Relaxed structures: Fm-3m AgBr(100) on Pnma SrHfO3(101)

4 cells of AgBr(100) on 1 of SrHfO3(101), with [01-1] along [010]; the film is strained by +0.5% and +0.4% in the plane and −0.2% along its normal. The learned potential PET-MAD placed the film on the substrate, for up to three pairs of terminations. DFT then relaxed up to 6 Å on each side of the interface, with the rest of the substrate held and the rest of the film rigid, and the same atoms of each slab alone.

The interface (32 Ag, 32 Br, 20 Hf, 60 O and 20 Sr atoms), relaxed in r2SCAN+rVV10:
164
Lattice="8.1463 0 0 0 8.1603 0 0 0 56" pbc="T T F"
O 6.111 3.982 7.237
O 2.037 0.073 7.361
O 0.072 6.059 7.381
O 4.006 6.058 7.381
Hf 4.13 4.045 7.586
Hf 8.091 4.046 7.587
Hf 0.029 8.074 7.609
Hf 4.044 8.074 7.609
O 4.126 1.976 7.799
O 8.099 1.977 7.801
O 2.039 3.952 7.752
O 6.112 8.07 7.791
Sr 2.036 1.947 9.347
Sr 2.036 5.99 9.321
Sr 6.109 2.038 9.435
O 4.376 4.257 9.527
O 7.848 4.259 9.527
Sr 6.109 6.175 9.528
O 0.27 7.828 9.543
O 3.805 7.829 9.543
O 6.11 0.182 11.214
O 0.314 1.991 11.321
O 3.76 1.991 11.319
O 2.037 4.387 11.328
Hf 4.076 4.023 11.579
Hf 8.142 4.024 11.579
Hf 4.075 8.119 11.584
Hf 8.142 8.12 11.584
O 6.11 3.697 11.792
O 4.364 6.071 11.827
O 7.855 6.071 11.827
O 2.037 7.889 11.904
Sr 2.037 1.918 13.489
Sr 2.037 5.955 13.531
O 4.364 0.214 13.61
O 7.855 0.214 13.61
O 0.291 3.779 13.61
O 3.782 3.779 13.61
Sr 6.11 2.075 13.73
Sr 6.11 6.198 13.688
O 6.11 4.264 15.316
O 2.037 0.296 15.428
O 0.291 6.082 15.392
O 3.782 6.082 15.392
Hf 0 4.043 15.65
Hf 4.073 4.043 15.65
Hf 0 8.123 15.65
Hf 4.073 8.123 15.65
O 4.364 2.003 15.907
O 7.855 2.003 15.907
O 6.11 7.789 15.872
O 2.037 3.822 15.984
Sr 2.037 1.888 17.611
Sr 2.037 6.01 17.569
O 4.364 4.306 17.69
O 7.855 4.306 17.69
O 0.291 7.872 17.69
O 3.782 7.872 17.69
Sr 6.11 2.13 17.768
Sr 6.11 6.168 17.811
O 6.11 0.196 19.396
O 0.291 2.014 19.473
O 3.782 2.014 19.473
O 2.037 4.389 19.508
Hf 0 4.055 19.73
Hf 4.073 4.055 19.73
Hf 0 8.135 19.73
Hf 4.073 8.135 19.73
O 6.11 3.722 19.952
O 4.364 6.096 19.987
O 7.855 6.096 19.987
O 2.037 7.914 20.064
Sr 2.037 1.948 21.638
Sr 2.037 5.985 21.683
O 4.372 0.217 21.764
O 7.848 0.217 21.764
O 0.296 3.829 21.774
O 3.777 3.829 21.774
Sr 6.11 6.222 21.822
Sr 6.11 2.09 21.876
O 6.11 4.336 23.531
O 2.037 0.326 23.561
O 0.326 6.104 23.61
O 3.748 6.104 23.61
Hf 0.019 4.064 23.838
Hf 4.054 4.064 23.838
Hf 4.08 8.143 23.827
Hf 8.14 8.143 23.827
O 4.391 2.028 23.991
O 7.829 2.028 23.992
O 6.11 7.784 23.998
O 2.037 3.802 24.164
Sr 2.037 1.796 25.666
Sr 6.11 6.041 25.75
Sr 2.037 6.101 25.661
Sr 6.11 2.258 25.754
O 0.3 8.016 25.848
O 3.774 8.016 25.848
O 4.382 4.236 25.865
O 7.837 4.236 25.865
Ag 4.12 4.103 28.196
Ag 8.107 4.102 28.194
Ag 0.05 8.142 28.169
Ag 4.031 8.141 28.168
Br 2.041 2.118 28.641
Br 6.114 1.959 28.702
Br 2.039 6.066 28.676
Br 6.113 6.196 28.731
Br 0.031 0.012 31.378
Br 4.052 0.012 31.378
Br 4.088 4.08 31.366
Br 8.139 4.081 31.366
Ag 6.116 2.033 31.517
Ag 2.042 2.063 31.49
Ag 2.042 6.113 31.501
Ag 6.115 6.147 31.526
Br 2.037 2.038 34.287
Br 6.11 2.038 34.287
Ag 0 4.079 34.287
Ag 4.073 4.079 34.287
Br 2.037 6.119 34.287
Br 6.11 6.119 34.287
Ag 0 8.159 34.287
Ag 4.073 8.159 34.287
Ag 2.037 2.038 37.151
Ag 6.11 2.038 37.151
Br 0 4.079 37.151
Br 4.073 4.079 37.151
Ag 2.037 6.119 37.151
Ag 6.11 6.119 37.151
Br 0 8.159 37.151
Br 4.073 8.159 37.151
Br 2.037 2.038 40.016
Br 6.11 2.038 40.016
Ag 0 4.079 40.016
Ag 4.073 4.079 40.016
Br 2.037 6.119 40.016
Br 6.11 6.119 40.016
Ag 0 8.159 40.016
Ag 4.073 8.159 40.016
Ag 2.037 2.038 42.88
Ag 6.11 2.038 42.88
Br 0 4.079 42.88
Br 4.073 4.079 42.88
Ag 2.037 6.119 42.88
Ag 6.11 6.119 42.88
Br 0 8.159 42.88
Br 4.073 8.159 42.88
Br 2.043 2.05 45.687
Br 6.116 2.05 45.687
Br 2.043 6.13 45.687
Br 6.116 6.13 45.687
Ag 0.008 0.008 45.892
Ag 4.081 0.008 45.892
Ag 0.008 4.089 45.892
Ag 4.081 4.089 45.892
Ag 2.036 2.054 48.457
Ag 6.109 2.054 48.457
Ag 2.036 6.134 48.457
Ag 6.109 6.134 48.457
Br 4.07 0.015 48.74
Br 8.143 0.015 48.74
Br 4.07 4.095 48.74
Br 8.143 4.095 48.74

The strained slab of Fm-3m AgBr(100) alone (32 Ag and 32 Br atoms), relaxed in r2SCAN+rVV10:
64
Lattice="8.1463 0 0 0 8.1603 0 0 0 33.6" pbc="T T F"
Br 6.545 1.463 6.623
Br 2.48 2.475 6.614
Br 6.558 5.544 6.617
Br 2.474 6.56 6.611
Ag 0.812 0.403 7.185
Ag 4.881 3.555 7.171
Ag 0.826 4.482 7.2
Ag 4.884 7.615 7.177
Ag 1.982 1.966 9.518
Ag 6.049 1.973 9.505
Ag 1.986 6.051 9.526
Ag 6.052 6.051 9.511
Br 4.008 0.093 9.748
Br 4.004 4.174 9.748
Br 8.081 7.918 9.748
Br 8.077 3.837 9.75
Br 1.994 1.962 12.557
Br 6.067 1.962 12.557
Ag 4.03 4.002 12.557
Ag 8.104 4.002 12.557
Br 1.994 6.042 12.557
Br 6.067 6.042 12.557
Ag 4.03 8.082 12.557
Ag 8.104 8.082 12.557
Ag 1.994 1.962 15.421
Ag 6.067 1.962 15.421
Br 4.03 4.002 15.421
Br 8.104 4.002 15.421
Ag 1.994 6.042 15.421
Ag 6.067 6.042 15.421
Br 4.03 8.082 15.421
Br 8.104 8.082 15.421
Br 1.994 1.962 18.286
Br 6.067 1.962 18.286
Ag 4.03 4.002 18.286
Ag 8.104 4.002 18.286
Br 1.994 6.042 18.286
Br 6.067 6.042 18.286
Ag 4.03 8.082 18.286
Ag 8.104 8.082 18.286
Ag 1.994 1.962 21.15
Ag 6.067 1.962 21.15
Br 4.03 4.002 21.15
Br 8.104 4.002 21.15
Ag 1.994 6.042 21.15
Ag 6.067 6.042 21.15
Br 4.03 8.082 21.15
Br 8.104 8.082 21.15
Br 2 1.974 23.957
Br 6.073 1.974 23.957
Br 2 6.054 23.957
Br 6.073 6.054 23.957
Ag 4.038 4.012 24.162
Ag 8.111 4.012 24.162
Ag 4.038 8.092 24.162
Ag 8.111 8.092 24.162
Ag 1.993 1.978 26.727
Ag 6.066 1.978 26.727
Ag 1.993 6.058 26.727
Ag 6.066 6.058 26.727
Br 4.027 4.019 27.01
Br 8.1 4.019 27.01
Br 4.027 8.099 27.01
Br 8.1 8.099 27.01

The interface (32 Ag, 32 Br, 20 Hf, 60 O and 20 Sr atoms), relaxed in r2SCAN+rVV10:
164
Lattice="8.1463 0 0 0 8.1603 0 0 0 56" pbc="T T F"
Sr 2.037 1.662 7.449
O 4.404 4.155 7.386
O 7.814 4.157 7.386
O 0.35 7.925 7.368
O 3.724 7.921 7.369
Sr 2.039 6.154 7.472
Sr 6.114 2.28 7.554
Sr 6.109 6.026 7.589
O 6.109 0.256 9.026
O 0.375 1.985 9.214
O 3.699 1.984 9.212
O 2.037 4.456 9.232
Hf 0.017 4.028 9.385
Hf 4.056 4.027 9.385
Hf 4.098 8.105 9.372
Hf 8.12 8.104 9.373
O 6.11 3.628 9.648
O 4.446 6.067 9.612
O 7.775 6.067 9.611
O 2.037 7.806 9.701
Sr 2.037 1.916 11.347
Sr 2.037 5.955 11.412
O 4.371 0.189 11.457
O 7.851 0.189 11.457
O 0.295 3.792 11.47
O 3.781 3.791 11.47
Sr 6.111 2.067 11.595
Sr 6.11 6.191 11.554
O 6.11 4.264 13.165
O 0.291 6.082 13.242
O 3.782 6.082 13.242
O 2.037 0.296 13.277
Hf 0 4.043 13.499
Hf 4.073 4.043 13.499
Hf 0 8.123 13.499
Hf 4.073 8.123 13.499
O 6.11 7.789 13.722
O 4.364 2.003 13.757
O 7.855 2.003 13.757
O 2.037 3.822 13.834
Sr 2.037 6.01 15.419
Sr 2.037 1.888 15.461
O 4.364 4.306 15.539
O 7.855 4.306 15.539
O 0.291 7.872 15.54
O 3.782 7.872 15.54
Sr 6.11 2.13 15.618
Sr 6.11 6.168 15.66
O 6.11 0.196 17.245
O 0.291 2.014 17.322
O 3.782 2.014 17.322
O 2.037 4.389 17.358
Hf 0 4.055 17.58
Hf 4.073 4.055 17.58
Hf 0 8.135 17.58
Hf 4.073 8.135 17.58
O 6.11 3.722 17.802
O 4.364 6.096 17.837
O 7.855 6.096 17.837
O 2.037 7.914 17.914
Sr 2.037 1.943 19.499
Sr 2.037 5.981 19.541
O 4.364 0.239 19.619
O 7.855 0.239 19.619
O 0.291 3.804 19.62
O 3.782 3.804 19.62
Sr 6.11 2.1 19.741
Sr 6.11 6.223 19.698
O 6.11 4.306 21.318
O 2.037 0.333 21.436
O 0.3 6.107 21.414
O 3.773 6.107 21.413
Hf 0 8.154 21.649
Hf 4.073 8.154 21.649
Hf 0.001 4.063 21.652
Hf 4.072 4.063 21.652
O 4.382 2.029 21.898
O 7.837 2.029 21.897
O 6.11 7.804 21.876
O 2.037 3.841 22.004
Sr 2.037 6.051 23.646
Sr 2.037 1.952 23.683
O 4.369 4.295 23.704
O 7.85 4.295 23.704
O 0.281 7.922 23.697
O 3.792 7.922 23.697
Sr 6.11 2.103 23.821
Sr 6.11 6.182 23.838
O 6.11 0.158 25.417
O 0.201 2.012 25.432
O 3.872 2.012 25.431
O 2.037 4.265 25.438
Hf 4.075 4.063 25.674
Hf 8.145 4.063 25.674
Hf 0.023 8.135 25.677
Hf 4.051 8.135 25.676
O 4.394 6.095 25.831
O 7.826 6.095 25.83
O 6.11 3.693 25.918
O 2.037 7.804 25.92
Ag 6.11 6.093 27.648
Ag 6.111 2.186 27.742
Ag 2.037 6.219 27.714
Br 4.203 0.211 28.48
Br 8.018 0.211 28.48
Ag 2.037 2.011 28.511
Br 0.147 4.176 28.497
Br 3.922 4.176 28.497
Br 6.104 6.226 31.22
Br 2.032 6.29 31.241
Br 2.031 2.157 31.337
Br 6.105 2.192 31.282
Ag 4.114 0.101 31.374
Ag 8.096 0.1 31.374
Ag 4.073 4.236 31.374
Ag 8.138 4.236 31.373
Br 4.062 0.148 34.171
Br 8.135 0.148 34.171
Ag 2.025 2.188 34.171
Ag 6.098 2.188 34.171
Br 4.062 4.228 34.171
Br 8.135 4.228 34.171
Ag 2.025 6.268 34.171
Ag 6.098 6.268 34.171
Ag 4.062 0.148 37.035
Ag 8.135 0.148 37.035
Br 2.025 2.188 37.035
Br 6.098 2.188 37.035
Ag 4.062 4.228 37.035
Ag 8.135 4.228 37.035
Br 2.025 6.268 37.035
Br 6.098 6.268 37.035
Br 4.062 0.148 39.899
Br 8.135 0.148 39.899
Ag 2.025 2.188 39.899
Ag 6.098 2.188 39.899
Br 4.062 4.228 39.899
Br 8.135 4.228 39.899
Ag 2.025 6.268 39.899
Ag 6.098 6.268 39.899
Ag 4.062 0.148 42.764
Ag 8.135 0.148 42.764
Br 2.025 2.188 42.764
Br 6.098 2.188 42.764
Ag 4.062 4.228 42.764
Ag 8.135 4.228 42.764
Br 2.025 6.268 42.764
Br 6.098 6.268 42.764
Br 4.068 0.16 45.571
Br 8.141 0.16 45.571
Br 4.068 4.24 45.571
Br 8.141 4.24 45.571
Ag 2.032 2.198 45.776
Ag 6.105 2.198 45.776
Ag 2.032 6.278 45.776
Ag 6.105 6.278 45.776
Ag 4.061 0.163 48.34
Ag 8.134 0.163 48.34
Ag 4.061 4.243 48.34
Ag 8.134 4.243 48.34
Br 2.021 2.205 48.623
Br 6.095 2.205 48.623
Br 2.021 6.285 48.623
Br 6.095 6.285 48.623
